Relaxed structures from a DFT study of one Mo atom on free-standing graphene with a four-atom hole (one C and its three neighbours) whose 6 rim atoms each carry one H

They can include metastable forms and reference structures, such as a clean host or a free molecule. Learned potentials proposed many of the starting structures, and made any amorphous part.

A slab (C68H6Mo), relaxed in r2SCAN+rVV10:
75
Lattice="14.7285 0 0 -7.3642 12.7552 0 0 0 14" pbc="T T F"
H -5.223 12.66 5.498
H -6.237 10.98 5.589
C 2.563 0.085 6.488
H 0.423 1.732 6.548
C 8.564 10.52 6.576
H 6.08 11.527 6.609
C -3.608 12.042 6.814
C 2.523 1.484 6.905
C -4.877 9.869 6.851
C -3.646 10.608 6.883
C 1.319 2.179 6.975
C 7.334 9.836 6.964
C 6.125 10.515 7.002
C -2.429 12.735 7.129
C -4.884 8.496 7.158
C -2.43 9.905 7.156
C 4.935 1.414 7.265
C 3.725 2.139 7.27
C -3.659 7.785 7.311
C 8.602 7.777 7.298
C -2.433 8.49 7.305
C 7.369 8.462 7.307
C -1.205 10.613 7.301
C -1.204 12.028 7.301
C 6.146 2.116 7.431
C 1.242 3.53 7.416
C 8.601 6.375 7.447
C 4.92 9.907 7.429
C 7.372 1.408 7.482
C 3.7 3.539 7.473
C 6.144 3.535 7.522
C 2.469 4.241 7.531
C 7.372 5.664 7.531
C 9.828 5.666 7.488
C -3.67 6.373 7.455
C -1.208 7.778 7.47
C 6.145 7.778 7.495
C 0.019 8.489 7.513
C 4.919 8.488 7.547
C 0.022 9.907 7.471
C 0.011 12.743 7.452
C 8.583 2.123 7.583
C 8.591 3.542 7.573
C 0.014 4.221 7.639
C 4.923 4.245 7.557
C 7.368 4.247 7.551
C 9.814 4.258 7.583
C 0.014 5.641 7.627
C -2.448 5.661 7.559
C 2.467 5.655 7.639
C 4.92 5.659 7.62
C -1.215 6.365 7.573
C 1.241 6.361 7.617
C 6.146 6.365 7.568
C 1.243 7.781 7.595
C 3.695 7.783 7.646
C 2.471 8.493 7.622
C 2.481 9.917 7.635
C 1.241 10.619 7.578
C 1.237 12.04 7.564
C 9.814 0.002 7.696
C 9.806 1.417 7.698
C 11.037 3.55 7.694
C 12.267 4.251 7.687
C 3.695 6.365 7.659
C 3.708 10.626 7.651
C 11.01 2.144 7.81
C -1.237 3.524 7.834
C 3.689 12.058 7.847
Mo -6.409 12.302 7.782
C 12.21 1.45 8.11
C 12.175 0.05 8.197
C 13.406 2.182 8.188
H -0.425 1.656 8.496
H 5.716 12.293 8.502

A slab (C68H6Mo, net moment 2 μB), relaxed in r2SCAN+rVV10:
75
Lattice="14.7285 0 0 -7.3642 12.7552 0 0 0 14" pbc="T T F"
H -6.234 10.937 5.514
H -5.257 12.657 5.529
C 2.531 0.076 6.521
C 8.554 10.494 6.51
H 0.407 1.727 6.557
H 6.058 11.515 6.556
C -4.887 9.857 6.826
C -3.631 12.039 6.822
C 2.502 1.482 6.915
C 7.323 9.826 6.925
C -3.661 10.603 6.878
C 1.306 2.187 6.962
C 6.117 10.515 6.98
C -4.897 8.489 7.147
C -2.449 12.732 7.132
C -2.445 9.902 7.155
C 4.916 1.412 7.265
C 3.706 2.138 7.268
C -3.672 7.781 7.313
C 8.59 7.772 7.286
C -2.447 8.488 7.307
C 7.357 8.457 7.289
C -1.221 10.612 7.3
C -1.222 12.027 7.298
C 6.129 2.114 7.427
C 1.228 3.534 7.398
C 8.587 6.372 7.446
C 4.909 9.907 7.419
C -0.005 12.742 7.447
C 7.356 1.406 7.478
C 3.685 3.539 7.464
C 6.129 3.534 7.516
C 2.455 4.244 7.519
C 4.908 4.245 7.548
C 7.353 4.246 7.549
C 7.358 5.662 7.529
C 9.814 5.663 7.493
C 11.045 6.37 7.462
C -1.222 7.778 7.473
C 6.132 7.776 7.484
C 0.005 8.489 7.514
C 4.907 8.49 7.537
C 0.007 9.907 7.471
C 8.568 2.122 7.58
C 8.576 3.54 7.573
C 0 4.223 7.628
C 9.8 4.256 7.587
C 0 5.641 7.622
C -2.461 5.66 7.565
C 2.454 5.657 7.63
C 4.906 5.659 7.612
C -1.229 6.365 7.575
C 1.227 6.362 7.612
C 6.132 6.364 7.561
C 1.229 7.782 7.593
C 3.682 7.784 7.639
C 2.458 8.493 7.618
C 2.468 9.917 7.629
C 1.227 10.619 7.574
C 3.697 10.626 7.64
C 1.221 12.039 7.558
C 9.799 0.001 7.687
C 9.791 1.416 7.693
C 11.023 3.549 7.696
C 12.253 4.25 7.689
C 3.682 6.366 7.65
C 10.996 2.143 7.805
C -1.25 3.524 7.827
C 3.676 12.058 7.832
Mo -6.487 12.211 7.751
C 12.198 1.449 8.097
C 12.162 0.048 8.179
C 13.394 2.179 8.174
H -0.435 1.651 8.472
H 5.702 12.289 8.486

A slab (C68H6Mo, net moment 2 μB), relaxed in r2SCAN+rVV10:
75
Lattice="14.7285 0 0 -7.3642 12.7552 0 0 0 14" pbc="T T F"
H -6.2 11.487 5.179
H 6.093 11.578 5.52
C 8.55 10.483 5.574
C 7.315 9.838 5.786
C 6.091 10.533 5.798
C -4.965 9.894 5.935
C 7.323 8.459 6.11
C -3.727 10.63 6.122
C 8.553 7.773 6.19
C 9.778 8.485 6.153
C -2.494 9.921 6.222
C 4.894 9.926 6.202
H 0.37 1.569 6.322
C 8.551 6.367 6.335
C -3.722 7.79 6.297
C 6.096 7.782 6.274
C -2.49 8.5 6.293
C 4.877 8.5 6.317
C -1.262 10.626 6.315
C -1.256 12.042 6.332
C 7.332 0.002 6.391
C 7.326 1.417 6.433
C 7.32 4.253 6.44
C 7.322 5.665 6.384
C 9.774 5.67 6.423
C 6.096 6.372 6.384
C 11.004 6.38 6.421
C -1.265 7.794 6.424
C 3.652 7.801 6.446
C -0.033 8.505 6.429
C 2.425 8.51 6.443
C -0.028 9.921 6.391
C 2.442 9.937 6.445
C 1.2 10.634 6.44
C -3.717 12.029 6.35
C 1.197 12.053 6.443
C -2.484 12.745 6.383
C 4.885 1.421 6.476
C 1.26 2.146 6.496
C 6.1 2.127 6.454
C 8.541 2.131 6.494
C 3.674 2.153 6.539
C 6.096 3.547 6.462
C 8.544 3.548 6.482
C 3.651 3.561 6.535
C 4.876 4.262 6.489
C 9.765 4.261 6.517
C 4.873 5.675 6.471
C 3.647 6.386 6.509
C 1.196 7.799 6.479
C 3.672 10.649 6.455
C 9.776 0.011 6.575
C 9.761 1.427 6.604
C 2.448 1.454 6.564
C 1.19 3.542 6.639
C 2.417 4.263 6.602
C -2.5 5.674 6.553
C -0.042 5.66 6.646
C 2.418 5.679 6.581
C -1.27 6.38 6.558
C 1.189 6.379 6.563
C 2.48 0.028 6.741
C 10.982 3.56 6.673
C 12.212 4.266 6.718
C 3.654 12.068 6.71
C 10.959 2.154 6.768
C -0.048 4.247 6.783
H -5.846 12.297 6.776
C -1.306 3.554 6.973
C 12.131 0.052 7.137
C 12.14 1.462 7.133
C 13.304 2.214 7.373
H 5.668 12.291 7.441
H -0.592 1.707 7.832
Mo 3.248 0.007 8.821

A slab (C68H6Mo, net moment 2 μB), relaxed in r2SCAN+rVV10:
75
Lattice="14.7285 0 0 -7.3642 12.7552 0 0 0 14" pbc="T T F"
H -6.228 10.947 5.494
H -5.29 12.678 5.622
C 8.552 10.496 6.486
H 6.05 11.528 6.544
C 2.508 0.087 6.611
H 0.402 1.737 6.629
C -4.89 9.867 6.826
C 7.32 9.835 6.91
C -3.669 10.618 6.904
C -3.646 12.055 6.878
C 2.49 1.496 6.992
C 1.3 2.207 7.019
C 6.117 10.534 6.984
C -4.901 8.5 7.145
C -2.451 9.918 7.176
C -2.461 12.747 7.185
C 4.906 1.427 7.325
C 3.697 2.153 7.334
C -3.676 7.794 7.319
C 8.585 7.783 7.281
C -2.452 8.503 7.319
C 7.353 8.469 7.284
C -1.228 10.628 7.325
C -1.231 12.042 7.333
C 1.223 3.554 7.444
C 8.582 6.385 7.45
C 4.907 9.926 7.429
C 7.351 0.002 7.474
C 7.348 1.422 7.509
C 6.12 2.129 7.472
C 3.678 3.556 7.518
C 7.353 5.677 7.542
C 9.809 5.677 7.5
C 11.04 6.384 7.47
C -1.227 7.794 7.489
C 6.128 7.792 7.49
C 0 8.506 7.53
C 4.904 8.508 7.546
C 0.002 9.923 7.488
C 8.561 2.137 7.6
C 6.122 3.549 7.555
C 8.57 3.555 7.591
C 2.451 4.263 7.567
C 4.902 4.261 7.591
C 7.347 4.261 7.573
C 9.795 4.271 7.599
C -2.466 5.675 7.58
C 4.901 5.676 7.642
C -1.234 6.382 7.595
C 1.222 6.38 7.639
C 6.127 6.381 7.577
C 1.225 7.799 7.612
C 2.454 8.511 7.633
C 2.464 9.934 7.64
C 1.223 10.635 7.587
C 3.694 10.643 7.65
C 1.216 12.055 7.573
C 9.794 0.017 7.698
C 9.785 1.432 7.706
C 11.018 3.565 7.71
C -0.006 4.242 7.665
C 12.247 4.266 7.709
C -0.006 5.659 7.651
C 2.449 5.676 7.665
C 3.678 6.384 7.678
C 3.679 7.803 7.655
C 10.99 2.158 7.819
Mo -6.541 12.137 7.79
C 3.671 12.075 7.842
C -1.256 3.542 7.857
C 12.192 1.466 8.116
C 12.156 0.065 8.193
C 13.386 2.196 8.204
H -0.445 1.668 8.506
H 5.695 12.305 8.504

A slab (C68H6Mo, net moment 2 μB), relaxed in r2SCAN+rVV10:
75
Lattice="14.7285 0 0 -7.3642 12.7552 0 0 0 14" pbc="T T F"
H -6.214 11.168 5.307
H 5.895 11.144 5.448
C 8.538 10.427 6.095
H -5.74 12.501 6.139
C 6.067 10.478 6.305
H 0.437 1.696 6.423
C 7.327 9.769 6.381
C 2.559 0.133 6.487
C -4.917 9.88 6.497
C -3.699 10.629 6.591
C -3.676 12.083 6.623
C 2.532 1.505 6.756
C 1.328 2.215 6.759
C 9.819 8.493 6.83
C -2.475 9.93 6.828
C 4.926 0.012 6.886
C 7.355 8.45 6.89
C 4.878 9.876 6.872
C -1.235 10.631 6.944
C 4.94 1.427 7.041
C 3.738 2.167 7.049
C -3.682 7.796 6.992
C 8.596 7.777 6.966
C -2.461 8.509 6.965
C -1.219 12.052 6.964
C 7.378 -0.001 7.084
C -1.234 7.8 7.116
C 6.133 7.773 7.082
C -0.007 8.505 7.125
C 4.895 8.487 7.085
C -0.011 9.921 7.068
C 1.225 10.627 7.124
C 3.691 10.621 7.113
C 1.243 12.042 7.122
C 7.384 1.416 7.169
C 6.165 2.128 7.175
C 1.245 3.545 7.154
C 3.708 3.564 7.229
C 7.376 5.669 7.24
C 9.827 5.67 7.205
C -3.68 6.384 7.155
C -1.231 6.385 7.241
C 6.144 6.376 7.241
C 8.601 6.374 7.155
C 1.218 7.791 7.206
C 3.673 7.79 7.249
C 2.449 8.498 7.197
C 2.452 9.915 7.153
C 2.479 12.741 7.244
C 9.833 1.415 7.312
C 8.611 2.122 7.257
C 6.156 3.546 7.263
C 8.607 3.543 7.281
C 2.474 4.261 7.274
C 4.934 4.264 7.297
C 7.381 4.253 7.277
C 9.826 4.256 7.29
C -2.455 5.678 7.254
C -0.003 5.66 7.297
C 2.458 5.673 7.331
C 4.918 5.673 7.318
C 1.226 6.378 7.273
C 3.685 6.378 7.328
C 3.704 12.034 7.325
C 11.044 2.133 7.427
C 11.051 3.55 7.376
C 0 4.247 7.354
C -2.456 4.264 7.391
Mo 7.024 12.032 7.383
C -1.234 3.553 7.548
C 12.253 1.441 7.712
C 4.915 12.735 7.736
C 13.408 2.185 7.883
H -0.423 1.693 8.254
H 5.322 12.311 8.693

A slab (C68H6Mo), relaxed in r2SCAN+rVV10:
75
Lattice="14.7285 0 0 -7.3642 12.7552 0 0 0 14" pbc="T T F"
H 5.907 11.142 5.312
H -6.129 11.415 5.51
C 8.588 10.466 6.041
C 6.103 10.561 6.235
C 7.369 9.83 6.27
C -4.898 9.896 6.443
C -3.679 10.632 6.621
C -4.893 8.497 6.698
C 7.376 8.476 6.687
C 4.943 0.018 6.801
H 0.416 1.651 6.802
C 8.609 7.788 6.769
C -2.455 9.931 6.768
C 4.905 9.916 6.756
C -1.217 10.636 6.843
C -3.665 12.069 6.76
C -1.203 12.057 6.817
C 7.389 0.009 6.894
C 4.951 1.435 6.919
C 7.391 1.428 6.948
C 8.61 6.382 6.927
C -3.667 7.799 6.868
C 6.149 7.796 6.855
C -2.443 8.508 6.866
C 4.913 8.515 6.899
C 0.005 9.927 6.944
C 2.552 0.065 6.962
C 2.525 1.458 7.012
C 6.175 2.142 6.957
C 8.614 2.137 7.043
C 3.746 2.163 7.009
C 6.163 3.56 7.011
C 8.611 3.558 7.049
C 7.387 4.267 7.012
C 7.384 5.681 6.975
C 9.835 5.681 7.014
C -3.668 6.388 7.014
C 6.155 6.393 6.978
C -1.219 7.801 7.015
C 0.009 8.51 7.014
C 2.464 8.51 7.044
C 2.465 9.928 7.012
C 1.238 10.636 6.98
C 3.703 10.642 7.008
C 1.246 12.051 6.96
Mo 6.838 12.406 7.032
C 9.835 0 7.116
C 1.33 2.174 7.065
C 3.715 3.571 7.099
C 4.94 4.277 7.063
C 9.83 4.269 7.099
C 4.929 5.688 7.072
C 3.699 6.393 7.126
C 1.233 7.798 7.083
C 3.692 7.808 7.059
C 9.828 1.431 7.163
C 2.484 4.27 7.219
C -2.446 5.684 7.16
C 2.473 5.684 7.204
C -1.219 6.388 7.163
C 1.237 6.384 7.182
H -5.713 12.285 7.244
C 11.029 2.154 7.333
C 1.252 3.546 7.264
C 11.048 3.566 7.257
C -2.455 4.275 7.33
C 0.006 5.665 7.259
C 3.68 12.049 7.254
C 0.002 4.254 7.408
C -1.247 3.57 7.59
C 12.202 1.469 7.743
C 12.208 0.008 7.764
C 13.354 2.212 7.989
H -0.544 1.742 8.508
H 5.249 12.301 8.688

A slab (C68H6Mo), relaxed in r2SCAN+rVV10:
75
Lattice="14.7285 0 0 -7.3642 12.7552 0 0 0 14" pbc="T T F"
H -6.091 11.242 5.059
C 8.601 10.553 5.909
H 6.088 11.591 5.882
C 7.345 9.863 6.173
C -4.869 9.892 6.257
C 6.149 10.58 6.283
H 0.386 1.639 6.517
C 8.6 7.791 6.509
C -4.885 8.502 6.452
C 7.367 8.483 6.491
C -3.675 10.629 6.459
C -3.664 7.801 6.637
C -2.443 9.929 6.598
C -3.691 12.061 6.614
C 4.905 0.012 6.667
C 7.362 5.689 6.736
C 8.595 6.393 6.664
C 6.14 7.808 6.681
C -2.44 8.512 6.671
C 4.927 9.954 6.695
C -1.218 10.643 6.697
C -1.224 12.061 6.683
C 7.364 0.019 6.763
C 2.477 1.445 6.808
C 4.915 1.435 6.775
C 7.36 1.438 6.785
C 6.135 2.146 6.786
C 1.293 2.173 6.764
C 3.703 2.154 6.838
C 6.134 3.565 6.809
C 8.582 3.569 6.83
C 7.358 4.275 6.788
C 9.821 5.688 6.755
C -3.676 6.391 6.766
C 6.138 6.396 6.765
C -1.214 7.805 6.823
C 4.919 8.532 6.765
C 0.013 9.939 6.808
C 2.462 0.014 6.857
C 8.576 2.154 6.855
C 3.687 3.568 6.887
C 4.912 4.277 6.853
C 9.806 4.283 6.863
C -2.455 5.687 6.92
C 4.913 5.692 6.861
C -1.223 6.395 6.944
C 3.69 6.403 6.925
C 1.238 7.813 6.914
C 3.694 7.822 6.891
C 0.011 8.52 6.853
C 2.469 8.528 6.901
C 2.481 9.952 6.913
C 1.238 10.653 6.875
C 3.712 10.665 6.934
C 1.23 12.071 6.851
C 9.807 0.034 6.984
C 9.797 1.45 6.989
C 1.23 3.555 6.98
C 11.023 3.582 7.036
C 2.462 4.276 6.972
C 0.002 5.674 7.033
C 2.463 5.692 6.984
C 1.233 6.395 6.974
C -0.007 4.261 7.142
C 12.252 4.283 7.084
C 10.994 2.176 7.152
C 3.681 12.094 7.158
C -1.262 3.57 7.336
C 12.174 1.49 7.537
Mo -6.577 11.832 7.496
C 12.142 0.085 7.588
C 13.349 2.236 7.741
H 5.665 12.323 7.944
H -0.53 1.728 8.175
H -5.874 11.279 8.941

A slab (C68H6Mo, net moment 2 μB), relaxed in r2SCAN+rVV10:
75
Lattice="14.7285 0 0 -7.3642 12.7552 0 0 0 14" pbc="T T F"
H -5.96 11.153 5.284
H 6.091 11.534 5.744
C 6.114 10.514 6.124
C 7.335 9.888 6.299
C -6.138 10.645 6.268
C 4.885 9.908 6.463
Mo 0.786 0.045 6.628
C 6.111 7.796 6.648
C 4.88 8.496 6.63
C 7.34 8.498 6.593
C 7.343 0.004 6.708
C 9.784 0.013 6.748
C 7.337 1.425 6.718
C 8.55 2.142 6.737
C 6.111 6.383 6.741
C 8.569 7.809 6.713
C -4.925 9.946 6.702
C 2.446 9.923 6.725
C 3.668 10.632 6.657
C 1.204 12.049 6.699
C 9.769 1.431 6.799
C 6.115 2.135 6.799
C 6.113 3.555 6.798
C 8.562 3.56 6.772
C 7.337 4.267 6.758
C 4.887 5.677 6.83
C 7.339 5.683 6.751
C 8.567 6.399 6.774
C 3.656 7.791 6.774
C -4.927 8.533 6.783
C 2.432 8.498 6.788
C -0.01 9.917 6.83
C -1.239 10.629 6.843
C 1.209 10.629 6.756
C -1.238 12.043 6.789
C 4.89 4.264 6.884
C 9.785 4.277 6.859
C 9.792 5.688 6.865
C 3.658 6.378 6.878
C -3.703 7.811 6.914
C 1.209 7.788 6.92
C -2.47 8.505 6.917
C -0.016 8.499 6.913
C -2.467 9.922 6.89
C -3.7 10.641 6.925
C 3.656 12.061 6.855
C 4.91 1.427 6.958
C 10.964 2.155 6.975
C 11.005 3.567 6.99
C 2.436 5.671 7.044
C 11.022 6.392 6.953
C -1.24 7.786 6.972
C -2.454 12.753 6.954
C 3.678 3.558 7.075
C 12.237 4.262 7.148
C -2.482 5.676 7.074
C -1.244 6.372 7.094
C 1.208 6.373 7.073
C 12.134 0.043 7.238
C 12.146 1.441 7.25
C 3.713 2.148 7.151
C 2.446 4.261 7.21
C -0.016 5.649 7.21
C -3.648 12.044 7.166
C -1.278 3.532 7.399
C -0.009 4.24 7.444
C 13.32 2.151 7.512
C 1.251 3.562 7.546
H 5.668 12.286 7.567
C 2.598 0.017 7.73
C 2.581 1.463 7.657
H -0.591 1.531 7.821
C 1.414 2.19 7.951
H -5.259 12.288 8.584
H 0.764 1.787 8.716
